Relaxed surfaces of Ni2Nd4PbSb3 (Pmm2)

Miller indices refer to the conventional cell with roughly a = 4.6 Å, b = 4.5 Å, c = 13.1 Å. A slab's termination, or an adsorbate's site, needn't be the most stable one. Unless it was free, the lattice is the bulk crystal's, which may come from another functional.

A (001) slab (4 Nd, 2 Ni, 1 Pb and 3 Sb atoms), relaxed in RPBE with the first 6 atoms held:
10
Lattice="4.5339 0 0 0 4.6684 0 0 0 25.7923" pbc="T T F"
Nd 2.267 0 6.617
Pb 0 2.334 6.788
Ni 0 0 8.383
Sb 2.267 0 9.835
Nd 0 2.334 10.218
Nd 2.267 0 13.144
Sb 0 2.334 13.493
Ni 0 0 14.993
Sb 2.267 0 16.525
Nd 0 2.334 16.668

A (001) slab (4 Nd, 2 Ni, 1 Pb and 3 Sb atoms), relaxed in RPBE with the first 6 atoms held:
10
Lattice="4.5339 0 0 0 4.6684 0 0 0 25.7923" pbc="T T F"
Nd 0 2.334 6.61
Sb 2.267 0 6.761
Ni 0 0 8.291
Sb 0 2.334 9.782
Nd 2.267 0 10.148
Nd 0 2.334 13.075
Sb 2.267 0 13.403
Ni 0 0 14.879
Pb 0 2.334 16.488
Nd 2.267 0 16.631

A (001) slab with H added as an adsorbate (1 H, 8 Nd, 4 Ni, 2 Pb and 6 Sb atoms), relaxed in RPBE with the first 12 atoms held:
21
Lattice="4.5339 4.6684 0 -4.5339 4.6684 0 0 0 25.7923" pbc="T T F"
Nd 0 2.334 6.61
Nd 0 7.003 6.61
Sb -2.267 4.668 6.761
Sb 2.267 4.668 6.761
Ni 0 0 8.291
Ni 0 4.668 8.291
Sb 0 2.334 9.782
Sb 0 7.003 9.782
Nd -2.267 4.668 10.148
Nd 2.267 4.668 10.148
Nd 0 2.334 13.075
Nd 0 7.003 13.075
Sb -2.267 4.67 13.429
Sb 2.267 4.667 13.429
Ni 0 0 14.896
Ni 0 4.668 14.896
Pb -0.247 2.334 16.456
Pb 0.247 7.003 16.456
Nd 2.267 4.495 16.678
Nd -2.267 4.841 16.679
H 2.267 2.334 17.244

A (001) slab (8 Nd, 4 Ni, 2 Pb and 6 Sb atoms), relaxed in RPBE with the first 12 atoms held:
20
Lattice="4.5339 4.6684 0 -4.5339 4.6684 0 0 0 25.7923" pbc="T T F"
Nd 0 2.334 6.61
Nd 0 7.003 6.61
Sb -2.267 4.668 6.761
Sb 2.267 4.668 6.761
Ni 0 0 8.291
Ni 0 4.668 8.291
Sb 0 2.334 9.782
Sb 0 7.003 9.782
Nd -2.267 4.668 10.148
Nd 2.267 4.668 10.148
Nd 0 2.334 13.075
Nd 0 7.003 13.075
Sb -2.267 4.672 13.407
Sb 2.267 4.665 13.407
Ni 0 0 14.897
Ni 0 4.669 14.897
Pb -0.073 2.335 16.482
Pb 0.073 7.003 16.482
Nd 2.267 4.608 16.646
Nd -2.267 4.731 16.646
